Relaxed structures from a DFT study of Sb substituting for Si at the coincidence interface of Si-terminated CoSi2(111) with Si-terminated 3C-SiC(111)

They can include metastable forms and reference structures, such as a clean host or a free molecule. Learned potentials proposed many of the starting structures, and made any amorphous part.

A periodic cell (C52Co36SbSi123), relaxed in r2SCAN with the first 53 atoms held:
212
Lattice="11.2757 0 0 -5.6379 9.765 0 0 0 22.6216" pbc="T T T"
Co 0.56 2.131 0.224
Co 3.724 2.077 0.18
Co 7.621 2.184 0.18
Co 5.58 5.506 0.18
Co -4.067 8.218 0.224
Co 3.518 9.182 0.224
Co -1.726 5.23 0.847
Co 1.977 5.653 0.847
Co -0.24 8.648 0.847
Si 2.005 0.775 1.145
Si 9.608 1.346 1.145
Si 5.312 7.645 1.145
Si 5.624 1.184 1.162
Si 0.259 4.25 1.183
Si 3.857 4.306 1.162
Si 7.444 4.276 1.162
Si -2.081 7.419 1.183
Si 1.834 7.861 1.183
Si 0.004 0 19.827
Si 6.062 1.487 19.945
Si 0.769 2.977 19.949
Si 3.901 3.776 19.945
Si 6.963 4.503 19.945
Si -3.438 7.615 19.949
Si 2.681 8.939 19.949
Si 2.999 0.852 20.002
Si 9.044 2.169 20.002
Si -1.332 5.279 19.962
Si 1.738 5.97 19.962
Si 4.882 6.745 20.002
Si -0.395 8.283 19.962
C -0.994 3.494 20.524
C 2.13 4.197 20.493
C -3.062 5.826 20.493
C 3.115 7.154 20.524
C -2.11 8.883 20.524
C 0.944 9.508 20.493
C 9.593 0.386 20.564
C 1.181 1.268 20.564
C 4.352 2.074 20.629
C 7.309 2.729 20.629
C 5.264 4.963 20.629
C 0.004 6.51 20.604
C 6.151 8.112 20.564
Si 5.642 3.255 22.177
Si 0.004 0 22.281
Si 2.08 3.745 22.298
Si -3.429 6.095 22.298
Si 1.361 9.69 22.298
Si -1.45 3.329 22.35
Si 3.486 6.842 22.35
Si -2.024 9.36 22.35
Si 0.004 6.51 22.529
Si 0.154 2.122 2.615
Si 3.745 2.123 2.604
Si 7.546 2.155 2.606
Si 5.62 5.435 2.608
Si -3.864 8.542 2.616
Si 3.707 8.811 2.621
Si 1.864 5.34 2.988
Si -1.943 5.435 2.989
Si 0.048 8.669 2.99
Co 1.929 0.944 3.4
Co 5.664 1.095 3.426
Co 9.469 1.166 3.408
Co -0.052 4.283 3.448
Co 3.777 4.275 3.428
Co 7.458 4.318 3.438
Co 1.928 7.553 3.447
Co 5.51 7.59 3.407
Co -1.898 7.618 3.453
Si 7.58 0.03 4.241
Si 1.897 3.135 4.215
Si 5.631 3.224 4.241
Si 7.423 6.517 4.247
Si 9.344 3.242 4.31
Si 3.768 6.447 4.306
Si -0.007 6.487 4.305
Si 5.635 9.736 4.279
Si -1.854 9.76 4.305
Si 1.881 0.993 5.732
Si 9.401 1.045 5.738
Si -0.01 4.316 5.746
Si 5.633 1.036 5.752
Si 3.757 4.317 5.75
Si 7.52 4.304 5.763
Si -1.902 7.552 5.766
Si 1.877 7.584 5.76
Si 5.609 7.585 5.757
Co 1.866 3.207 6.465
Co 5.636 3.219 6.511
Co 7.515 6.476 6.528
Co 1.875 9.727 6.535
Co -1.857 3.231 6.597
Co -0.012 6.481 6.565
Co 3.734 6.506 6.58
Co -1.895 9.684 6.583
Co 5.635 9.721 6.647
Si -0.041 2.098 7.176
Si 3.817 2.083 7.207
Si 7.518 2.142 7.24
Si 5.622 5.391 7.214
Si 1.871 5.459 7.282
Si -1.879 5.389 7.356
Si -3.78 8.608 7.403
Si -0.005 8.637 7.366
Si 3.743 8.67 7.41
Si 5.645 3.208 8.789
Si 7.55 6.388 8.802
Si -0.001 6.466 8.829
Si -1.924 9.625 8.848
Si 1.808 9.735 8.815
Si -1.767 3.179 8.885
Sb 1.84 3.202 8.867
Si 3.698 6.535 8.853
Si 5.628 9.716 8.97
Co 5.613 5.411 9.425
Co 3.814 2.034 9.486
Co 7.558 2.148 9.459
Co -1.806 5.331 9.758
Co 1.852 5.503 9.837
Co -3.824 8.439 9.82
Co -0.081 8.595 9.794
Co 3.642 8.771 9.831
Si 5.705 1.08 10.182
Co 0.139 2.019 10.188
Si 3.856 4.277 10.212
Si 7.457 4.306 10.157
Si -1.907 7.471 10.205
Si 1.823 7.636 10.219
Si 9.359 1.189 10.319
Si 0.004 4.308 10.347
Si 5.456 7.476 10.258
Si 2.059 0.825 10.37
Si -1.357 5.3 12.321
Si 1.744 5.948 12.292
Si -3.459 7.65 12.335
Si -0.366 8.309 12.279
Si 0.777 2.962 12.41
Si 2.712 8.973 12.359
Si 0.01 0.124 12.529
Si 3.022 0.812 12.524
Si 6.071 1.503 12.472
Si 9.072 2.214 12.484
Si 3.907 3.786 12.493
Si 6.954 4.517 12.458
Si 4.835 6.795 12.46
C 0.006 6.521 12.941
C 2.135 4.223 13.025
C -3.06 5.84 12.998
C 3.067 7.219 13.013
C -2.114 8.82 13.024
C 0.945 9.513 13.005
C 9.553 0.492 13.127
C 4.344 2.038 13.09
C 7.36 2.756 13.081
C -0.937 3.525 13.05
C 5.233 5.035 13.076
C 6.096 8.109 13.058
C 1.303 1.296 13.18
Si -0.894 3.529 14.935
Si 2.153 4.263 14.93
Si -3.029 5.799 14.912
Si 0.006 6.521 14.861
Si 3.045 7.248 14.91
Si -2.137 8.786 14.917
Si 0.894 9.509 14.915
Si 9.54 0.495 14.992
Si 1.301 1.285 15.025
Si 4.34 2.026 14.977
Si 7.371 2.759 14.968
Si 5.222 5.03 14.962
Si 6.095 8.053 14.956
C 0.421 4.776 15.529
C -1.714 7.03 15.524
C 1.31 7.754 15.521
C 4.79 0.264 15.554
C 7.803 0.998 15.574
C -0.456 1.778 15.572
C 2.605 2.537 15.593
C 5.644 3.273 15.576
C 8.662 4.03 15.559
C 3.474 5.513 15.555
C 6.526 6.29 15.555
C 4.345 8.498 15.551
C -3.87 9.29 15.562
Si -0.461 1.768 17.444
Si 0.422 4.772 17.43
Si -1.715 7.027 17.427
Si 1.309 7.751 17.425
Si 4.351 8.491 17.431
Si -3.877 9.29 17.438
Si 4.766 0.26 17.456
Si 7.798 0.976 17.46
Si 2.588 2.541 17.471
Si 5.643 3.266 17.456
Si 8.676 4.005 17.458
Si 3.484 5.525 17.456
Si 6.543 6.281 17.451
C 0.005 0.005 17.979
C 2.622 8.977 18.049
C 3.026 0.802 18.087
C 6.059 1.507 18.066
C 9.077 2.226 18.088
C 0.828 3.02 18.055
C 3.915 3.782 18.07
C 6.952 4.506 18.063
C -1.302 5.275 18.063
C 1.733 6.006 18.061
C 4.822 6.759 18.083
C -3.434 7.551 18.052
C -0.416 8.267 18.06

A periodic cell (C52Co36SbSi123), relaxed in r2SCAN with the first 53 atoms held:
212
Lattice="11.2757 0 0 -5.6379 9.765 0 0 0 22.6216" pbc="T T T"
Co 0.56 2.131 0.224
Co 3.724 2.077 0.18
Co 7.621 2.184 0.18
Co 5.58 5.506 0.18
Co -4.067 8.218 0.224
Co 3.518 9.182 0.224
Co -1.726 5.23 0.847
Co 1.977 5.653 0.847
Co -0.24 8.648 0.847
Si 2.005 0.775 1.145
Si 9.608 1.346 1.145
Si 5.312 7.645 1.145
Si 5.624 1.184 1.162
Si 0.259 4.25 1.183
Si 3.857 4.306 1.162
Si 7.444 4.276 1.162
Si -2.081 7.419 1.183
Si 1.834 7.861 1.183
Si 0.004 0 19.827
Si 6.062 1.487 19.945
Si 0.769 2.977 19.949
Si 3.901 3.776 19.945
Si 6.963 4.503 19.945
Si -3.438 7.615 19.949
Si 2.681 8.939 19.949
Si 2.999 0.852 20.002
Si 9.044 2.169 20.002
Si -1.332 5.279 19.962
Si 1.738 5.97 19.962
Si 4.882 6.745 20.002
Si -0.395 8.283 19.962
C -0.994 3.494 20.524
C 2.13 4.197 20.493
C -3.062 5.826 20.493
C 3.115 7.154 20.524
C -2.11 8.883 20.524
C 0.944 9.508 20.493
C 9.593 0.386 20.564
C 1.181 1.268 20.564
C 4.352 2.074 20.629
C 7.309 2.729 20.629
C 5.264 4.963 20.629
C 0.004 6.51 20.604
C 6.151 8.112 20.564
Si 5.642 3.255 22.177
Si 0.004 0 22.281
Si 2.08 3.745 22.298
Si -3.429 6.095 22.298
Si 1.361 9.69 22.298
Si -1.45 3.329 22.35
Si 3.486 6.842 22.35
Si -2.024 9.36 22.35
Si 0.004 6.51 22.529
Si 0.138 2.153 2.619
Si 3.734 2.154 2.605
Si 7.54 2.184 2.606
Si 5.609 5.46 2.606
Si -3.872 8.568 2.619
Si 3.698 8.835 2.622
Si 1.846 5.385 2.99
Si -1.952 5.467 2.987
Si 0.037 8.721 2.991
Co 1.908 0.986 3.398
Co 5.657 1.145 3.428
Co 9.457 1.197 3.406
Co -0.062 4.316 3.445
Co 3.756 4.313 3.427
Co 7.447 4.355 3.437
Co 5.502 7.618 3.408
Co -1.906 7.651 3.449
Co 1.909 7.597 3.454
Si 7.573 0.077 4.245
Si 1.874 3.185 4.244
Si 5.614 3.274 4.245
Si 3.771 0.048 4.265
Si 11.255 0.016 4.276
Si 9.336 3.279 4.309
Si -0.018 6.519 4.306
Si 3.746 6.488 4.301
Si 7.411 6.546 4.251
Si 1.836 1.094 5.73
Si 5.611 1.113 5.745
Si -1.907 7.592 5.746
Si 5.556 7.628 5.738
Si 9.405 1.118 5.755
Si -0.022 4.35 5.766
Si 3.729 4.38 5.755
Si 7.505 4.359 5.764
Si 1.864 7.624 5.762
Co 7.495 0.022 6.532
Co 1.845 3.281 6.536
Co 5.615 3.286 6.516
Co -1.913 9.758 6.5
Co 11.24 0.026 6.64
Co -1.87 3.283 6.578
Co -0.028 6.521 6.566
Co 7.49 6.532 6.555
Co 3.705 6.558 6.584
Si 3.741 2.239 7.219
Si 7.503 2.204 7.216
Si 5.595 5.451 7.24
Si -3.857 8.657 7.174
Si 0.023 8.669 7.277
Si 0.002 2.192 7.404
Si -1.904 5.44 7.361
Si 1.849 5.454 7.362
Si 3.715 8.735 7.405
Si 7.396 0.03 8.821
Si -1.828 3.277 8.837
Si 5.603 3.3 8.793
Si 1.882 3.355 8.819
Si -0.034 6.531 8.826
Si 3.677 6.614 8.844
Si 7.497 6.529 8.859
Sb -2.044 9.686 8.883
Si 11.239 0.022 8.964
Co 7.518 2.215 9.425
Co 3.716 2.236 9.502
Co 5.577 5.494 9.457
Co 0.126 2.234 9.83
Co -1.84 5.391 9.755
Co 1.85 5.545 9.796
Co 3.602 8.85 9.83
Co -0.102 8.61 9.85
Co -3.954 8.555 10.13
Si 5.686 1.186 10.204
Si 0.044 4.387 10.205
Si 3.755 4.358 10.176
Si 7.423 4.374 10.151
Si 1.811 7.679 10.218
Si 9.374 1.296 10.258
Si -1.971 7.462 10.326
Si 5.369 7.544 10.32
Si 1.904 1.089 10.435
Si -1.348 5.281 12.297
Si 1.743 5.931 12.275
Si -0.363 8.299 12.294
Si 2.72 8.941 12.341
Si 0.782 2.937 12.364
Si -3.455 7.61 12.402
Si 3.026 0.801 12.513
Si 6.082 1.488 12.485
Si 9.104 2.183 12.457
Si 3.911 3.763 12.464
Si 6.969 4.492 12.463
Si 4.834 6.746 12.497
Si -5.551 9.713 12.559
C 0.01 6.504 12.937
C -0.916 3.501 13.011
C 2.134 4.193 13
C -3.041 5.804 13.018
C 3.064 7.189 13.02
C -2.114 8.812 13.045
C 0.956 9.497 13.009
C 9.607 0.442 13.072
C 1.287 1.253 13.146
C 4.349 2.021 13.087
C 7.387 2.728 13.075
C 5.239 4.991 13.08
C 6.111 7.996 13.161
Si -0.879 3.508 14.913
Si 2.156 4.24 14.914
Si -3.017 5.771 14.925
Si 0.01 6.504 14.857
Si 3.045 7.225 14.913
Si -2.131 8.776 14.931
Si 0.903 9.491 14.915
Si 9.564 0.467 14.966
Si 1.299 1.26 15.007
Si 4.346 2.008 14.974
Si 7.388 2.736 14.961
Si 5.229 4.999 14.968
Si 6.104 8 15.015
C 0.428 4.758 15.519
C 3.478 5.488 15.55
C -1.708 7.015 15.526
C 1.313 7.736 15.523
C 4.799 0.251 15.559
C 7.824 0.976 15.56
C -0.448 1.759 15.558
C 2.605 2.513 15.579
C 5.656 3.248 15.575
C 8.68 4.005 15.555
C 6.537 6.246 15.585
C 4.347 8.475 15.56
C -3.867 9.272 15.571
Si -0.456 1.756 17.436
Si 0.426 4.761 17.425
Si -1.711 7.017 17.429
Si 1.31 7.74 17.426
Si 4.351 8.48 17.437
Si -3.872 9.282 17.444
Si 4.772 0.252 17.458
Si 7.809 0.963 17.454
Si 2.589 2.529 17.463
Si 5.65 3.251 17.455
Si 8.686 3.99 17.457
Si 3.486 5.511 17.454
Si 6.55 6.258 17.467
C -5.631 9.762 17.978
C 3.031 0.794 18.087
C 6.068 1.496 18.063
C 9.084 2.214 18.085
C 0.831 3.01 18.05
C 3.919 3.769 18.066
C 6.96 4.489 18.068
C -1.298 5.265 18.061
C 1.736 5.995 18.059
C 4.824 6.747 18.085
C -3.431 7.542 18.054
C -0.414 8.259 18.062
C 2.624 8.968 18.051

A periodic cell (C52Co36SbSi123), relaxed in r2SCAN with the first 53 atoms held:
212
Lattice="11.2757 0 0 -5.6379 9.765 0 0 0 22.6216" pbc="T T T"
Co 0.56 2.131 0.224
Co 3.724 2.077 0.18
Co 7.621 2.184 0.18
Co 5.58 5.506 0.18
Co -4.067 8.218 0.224
Co 3.518 9.182 0.224
Co -1.726 5.23 0.847
Co 1.977 5.653 0.847
Co -0.24 8.648 0.847
Si 2.005 0.775 1.145
Si 9.608 1.346 1.145
Si 5.312 7.645 1.145
Si 5.624 1.184 1.162
Si 0.259 4.25 1.183
Si 3.857 4.306 1.162
Si 7.444 4.276 1.162
Si -2.081 7.419 1.183
Si 1.834 7.861 1.183
Si 0.004 0 19.827
Si 6.062 1.487 19.945
Si 0.769 2.977 19.949
Si 3.901 3.776 19.945
Si 6.963 4.503 19.945
Si -3.438 7.615 19.949
Si 2.681 8.939 19.949
Si 2.999 0.852 20.002
Si 9.044 2.169 20.002
Si -1.332 5.279 19.962
Si 1.738 5.97 19.962
Si 4.882 6.745 20.002
Si -0.395 8.283 19.962
C -0.994 3.494 20.524
C 2.13 4.197 20.493
C -3.062 5.826 20.493
C 3.115 7.154 20.524
C -2.11 8.883 20.524
C 0.944 9.508 20.493
C 9.593 0.386 20.564
C 1.181 1.268 20.564
C 4.352 2.074 20.629
C 7.309 2.729 20.629
C 5.264 4.963 20.629
C 0.004 6.51 20.604
C 6.151 8.112 20.564
Si 5.642 3.255 22.177
Si 0.004 0 22.281
Si 2.08 3.745 22.298
Si -3.429 6.095 22.298
Si 1.361 9.69 22.298
Si -1.45 3.329 22.35
Si 3.486 6.842 22.35
Si -2.024 9.36 22.35
Si 0.004 6.51 22.529
Si 0.158 2.135 2.617
Si 3.749 2.141 2.606
Si 7.552 2.173 2.607
Si 5.622 5.451 2.608
Si -3.864 8.562 2.616
Si 3.714 8.831 2.618
Si 1.873 5.359 2.988
Si -1.931 5.463 2.989
Si 0.061 8.706 2.989
Co 1.933 0.969 3.406
Co 5.672 1.125 3.434
Co 9.474 1.186 3.406
Co -0.043 4.296 3.441
Co 3.78 4.293 3.434
Co 7.469 4.346 3.435
Co 1.941 7.578 3.44
Co 5.516 7.609 3.406
Co -1.893 7.655 3.441
Si 7.596 0.061 4.248
Si 1.897 3.158 4.248
Si 5.64 3.254 4.241
Si 7.428 6.544 4.247
Si 0.003 -0.001 4.284
Si 3.788 0.033 4.309
Si 9.356 3.261 4.309
Si 0.002 6.509 4.256
Si 3.776 6.471 4.308
Si 0.011 4.315 5.745
Si -1.904 7.599 5.744
Si 1.898 7.616 5.744
Si 1.869 1.047 5.755
Si 5.633 1.095 5.751
Si 9.439 1.094 5.756
Si 3.773 4.343 5.751
Si 7.516 4.33 5.752
Si 5.613 7.625 5.756
Co 7.53 0.003 6.541
Co 1.881 3.246 6.542
Co 5.641 3.255 6.516
Co -3.762 6.518 6.541
Co 0.003 6.511 6.463
Co 0.004 0 6.635
Co -1.838 3.253 6.587
Co 3.744 6.545 6.587
Co -1.897 9.733 6.588
Si 3.77 2.155 7.238
Si 7.532 2.182 7.238
Si 5.626 5.427 7.237
Si -1.936 5.389 7.26
Si 1.945 5.39 7.26
Si 0.004 8.751 7.26
Si 0.038 2.16 7.405
Si -3.78 8.656 7.406
Si 3.755 8.714 7.405
Si 7.447 0.01 8.834
Si 1.925 3.317 8.834
Si 5.64 3.257 8.786
Si 7.55 6.443 8.834
Sb 0.003 6.511 8.819
Si 0.003 0.001 8.934
Si -1.788 3.256 8.858
Si 3.716 6.588 8.858
Si -1.921 9.689 8.859
Co 3.758 2.133 9.454
Co 7.553 2.188 9.453
Co 5.609 5.448 9.452
Co 0.183 2.157 9.841
Co -3.858 8.531 9.844
Co 3.683 8.844 9.842
Co -1.83 5.339 9.865
Co 1.935 5.509 9.867
Co -0.094 8.685 9.866
Si 5.676 1.154 10.174
Si 3.804 4.276 10.174
Si 7.443 4.337 10.174
Si 2.041 0.967 10.283
Si 9.421 1.283 10.282
Si 0.104 4.277 10.306
Si -1.98 7.541 10.306
Si 5.458 7.518 10.282
Si 1.887 7.715 10.306
Si -1.364 5.291 12.29
Si 1.744 5.936 12.291
Si -0.368 8.306 12.29
Si 0.776 2.964 12.388
Si -3.454 7.616 12.387
Si 2.69 8.953 12.387
Si 3.009 0.8 12.471
Si 6.067 1.497 12.469
Si 9.085 2.204 12.47
Si 3.905 3.767 12.47
Si 6.953 4.504 12.469
Si 4.831 6.764 12.471
Si 0.005 0.001 12.616
C 0.004 6.511 12.938
C -0.93 3.512 13.032
C 2.136 4.204 13.022
C -3.06 5.818 13.021
C 3.067 7.201 13.032
C -2.126 8.819 13.032
C 0.936 9.511 13.022
C 9.555 0.467 13.116
C 1.271 1.262 13.117
C 4.332 2.019 13.079
C 7.368 2.739 13.078
C 5.226 5.009 13.078
C 6.101 8.038 13.117
Si -0.89 3.518 14.922
Si 2.151 4.25 14.925
Si -3.027 5.782 14.924
Si 0.004 6.511 14.856
Si 3.042 7.233 14.922
Si -2.14 8.781 14.922
Si 0.889 9.5 14.924
Si 9.54 0.482 14.997
Si 1.291 1.267 14.997
Si 4.334 2.01 14.965
Si 7.374 2.746 14.965
Si 5.217 5.011 14.965
Si 6.095 8.018 14.997
C 0.42 4.765 15.524
C -1.716 7.022 15.524
C 1.307 7.744 15.524
C 4.786 0.256 15.558
C 7.805 0.987 15.575
C -0.455 1.766 15.562
C 2.596 2.517 15.575
C 5.642 3.256 15.571
C 8.668 4.015 15.558
C 3.472 5.497 15.558
C 6.525 6.263 15.575
C 4.342 8.485 15.562
C -3.875 9.281 15.562
Si -0.459 1.761 17.44
Si 0.421 4.766 17.427
Si -1.715 7.022 17.427
Si 1.306 7.744 17.427
Si 4.348 8.484 17.439
Si -3.878 9.286 17.439
Si 4.765 0.255 17.458
Si 7.799 0.969 17.462
Si 2.583 2.53 17.463
Si 5.642 3.256 17.453
Si 8.679 3.996 17.458
Si 3.482 5.516 17.458
Si 6.543 6.267 17.462
C 0.004 0 17.978
C 3.025 0.797 18.086
C 6.06 1.5 18.065
C 9.079 2.219 18.086
C 0.827 3.014 18.051
C 3.913 3.772 18.065
C 6.953 4.495 18.065
C -1.303 5.269 18.061
C 1.732 5.999 18.061
C 4.821 6.751 18.086
C -3.436 7.546 18.051
C -0.417 8.262 18.061
C 2.62 8.972 18.051

A slab (C52Co36SbSi123, net moment 1.9 μB), relaxed in r2SCAN with the first 53 atoms held:
212
Lattice="11.2757 0 0 -5.6379 9.765 0 0 0 33.52" pbc="T T F"
Si 0.004 0 13.895
Si 6.061 1.487 14.012
Si 0.769 2.977 14.017
Si 3.901 3.776 14.012
Si 6.963 4.503 14.012
Si -1.332 5.278 14.03
Si 1.738 5.97 14.03
Si -3.438 7.615 14.017
Si -0.395 8.283 14.03
Si 2.681 8.939 14.017
Si 2.999 0.852 14.07
Si 9.044 2.168 14.07
Si 4.882 6.745 14.07
C 9.593 0.386 14.632
C 1.181 1.268 14.632
C -0.994 3.494 14.591
C 2.13 4.197 14.561
C -3.062 5.826 14.561
C 3.115 7.154 14.591
C 6.151 8.112 14.632
C -2.11 8.883 14.591
C 0.944 9.508 14.561
C 4.352 2.074 14.696
C 7.309 2.729 14.696
C 5.264 4.963 14.696
C 0.004 6.51 14.671
Si 5.642 3.255 16.244
Si 0.004 0 16.348
Si -1.45 3.329 16.417
Si 2.08 3.745 16.365
Si -3.429 6.095 16.365
Si 3.485 6.842 16.417
Si -2.024 9.36 16.417
Si 1.361 9.69 16.365
Si 0.004 6.51 16.596
Co 0.56 2.131 16.913
Co 3.724 2.077 16.869
Co 7.621 2.183 16.869
Co 5.58 5.505 16.869
Co -4.067 8.218 16.913
Co 3.518 9.182 16.913
Co -1.726 5.23 17.536
Co 1.977 5.653 17.536
Co -0.24 8.648 17.536
Si 2.005 0.775 17.835
Si 9.608 1.346 17.835
Si 5.312 7.645 17.835
Si 5.624 1.184 17.851
Si 0.259 4.25 17.872
Si 3.857 4.306 17.851
Si 7.444 4.276 17.851
Si -2.081 7.419 17.872
Si 1.834 7.861 17.872
Sb 4.78 0.262 4.389
Si 3.14 0.723 6.479
Si 5.998 1.431 6.487
Si 9.107 2.244 6.475
Si 0.888 3.012 6.477
Si 6.929 4.504 6.493
Si -1.305 5.265 6.471
Si 1.743 6.02 6.481
Si 4.777 6.763 6.508
Si -3.445 7.52 6.541
Si -0.453 8.365 6.474
Si 2.575 9.019 6.543
Si -5.627 9.757 6.483
Si 3.912 3.738 6.553
C 1.347 1.244 7.017
C 7.345 2.722 7.028
C -0.007 6.553 7.013
C 9.546 0.495 7.08
C -0.861 3.506 7.061
C 2.172 4.268 7.096
C 5.205 5.011 7.106
C -3.033 5.748 7.094
C 3.04 7.264 7.091
C 6.085 8.01 7.093
C 4.334 2.015 7.195
C -2.17 8.754 7.181
C 0.876 9.512 7.195
Si 9.542 0.495 8.986
Si 1.319 1.256 8.961
Si 7.366 2.736 8.975
Si -0.865 3.506 8.966
Si 2.169 4.267 9.002
Si 5.213 5.011 9.011
Si -3.025 5.751 8.999
Si -0.002 6.527 8.961
Si 3.038 7.259 8.996
Si 6.085 8.013 8.997
Si -2.168 8.758 9.037
Si 4.333 2.013 9.053
Si 0.871 9.508 9.052
C 7.811 0.996 9.624
C -0.431 1.754 9.569
C 2.59 2.518 9.624
C 5.649 3.259 9.625
C 8.677 3.987 9.596
C 0.426 4.771 9.583
C 3.477 5.515 9.622
C 6.523 6.26 9.616
C -1.725 7.004 9.616
C 1.303 7.748 9.619
C 4.344 8.503 9.595
C -3.898 9.279 9.606
C 4.764 0.251 9.658
Si 4.755 0.255 11.542
Si 7.806 0.977 11.518
Si -0.448 1.755 11.474
Si 2.577 2.528 11.518
Si 5.649 3.258 11.512
Si 8.681 3.983 11.512
Si 0.421 4.765 11.495
Si 3.486 5.521 11.525
Si 6.541 6.269 11.515
Si -1.72 7.014 11.51
Si 1.306 7.743 11.512
Si 4.35 8.494 11.487
Si -3.892 9.29 11.492
C 0 0.003 12.041
C 6.062 1.501 12.129
C 9.09 2.215 12.141
C 0.825 3.012 12.109
C 3.914 3.771 12.122
C 6.958 4.496 12.123
C -1.304 5.261 12.126
C 1.733 5.997 12.131
C 4.822 6.758 12.145
C -3.442 7.549 12.112
C -0.421 8.259 12.137
C 2.623 8.976 12.112
C 3.015 0.797 12.152
Si 0.161 2.141 19.317
Si 3.755 2.136 19.3
Si 7.552 2.179 19.301
Si 5.617 5.443 19.302
Si -3.856 8.554 19.318
Si 3.708 8.828 19.314
Si 1.872 5.357 19.683
Si -1.923 5.453 19.685
Si 0.061 8.689 19.683
Co 1.941 0.96 20.087
Co 5.68 1.125 20.115
Co 9.478 1.196 20.086
Co 3.786 4.276 20.128
Co 7.455 4.345 20.13
Co 5.505 7.601 20.086
Co -0.036 4.291 20.163
Co -1.891 7.642 20.155
Co 1.943 7.573 20.151
Si 7.595 0.058 20.928
Si 1.901 3.156 20.941
Si 7.428 6.537 20.94
Si -5.635 9.759 20.919
Si 3.809 0.034 20.985
Si 5.641 3.245 20.964
Si 9.339 3.273 20.999
Si 3.776 6.442 20.999
Si 0.005 6.501 21.008
Si 1.888 1.049 22.444
Si 9.426 1.097 22.442
Si 5.614 7.596 22.439
Si 5.655 1.089 22.454
Si -0.002 4.321 22.5
Si 3.767 4.322 22.475
Si 7.506 4.341 22.477
Si -1.884 7.596 22.486
Si 1.9 7.585 22.483
Co 1.889 3.222 23.223
Co 5.642 3.249 23.245
Co 7.504 6.519 23.223
Co -1.859 9.762 23.246
Co 1.908 9.762 23.199
Co 5.643 9.754 23.227
Co 9.378 3.253 23.266
Co 0.005 6.515 23.26
Co 3.763 6.487 23.265
Si -0.003 2.163 24.022
Si 3.769 2.155 24.028
Si 7.515 2.153 24.029
Si -1.879 5.43 24.045
Si 1.873 5.402 24.044
Si 5.643 5.415 24.041
Si -3.745 8.683 24.033
Si 0.022 8.686 24.033
Si 3.763 8.668 24.033
Si 1.921 3.221 25.541
Si 5.641 3.256 25.538
Si -3.756 6.506 25.541
Si -1.872 9.75 25.532
Si 1.894 9.754 25.498
Si 5.638 9.758 25.543
Si 9.359 3.229 25.563
Si 0.004 6.545 25.558
Si 3.755 6.502 25.561
Co 3.812 2.133 26.302
Co 7.465 2.125 26.306
Co 0.005 2.178 26.298
Co -1.869 5.414 26.324
Co 1.865 5.396 26.325
Co 5.644 5.419 26.33
Co -3.758 8.674 26.323
Co 0.019 8.735 26.311
Co 3.756 8.679 26.329
Si 1.856 1.092 26.933
Si 9.43 1.096 26.938
Si 3.735 4.345 26.944
Si 7.547 4.346 26.948
Si -0.005 4.33 26.968
Si 1.885 7.544 26.955
Si -1.874 7.563 26.952
Si 5.639 7.591 26.985
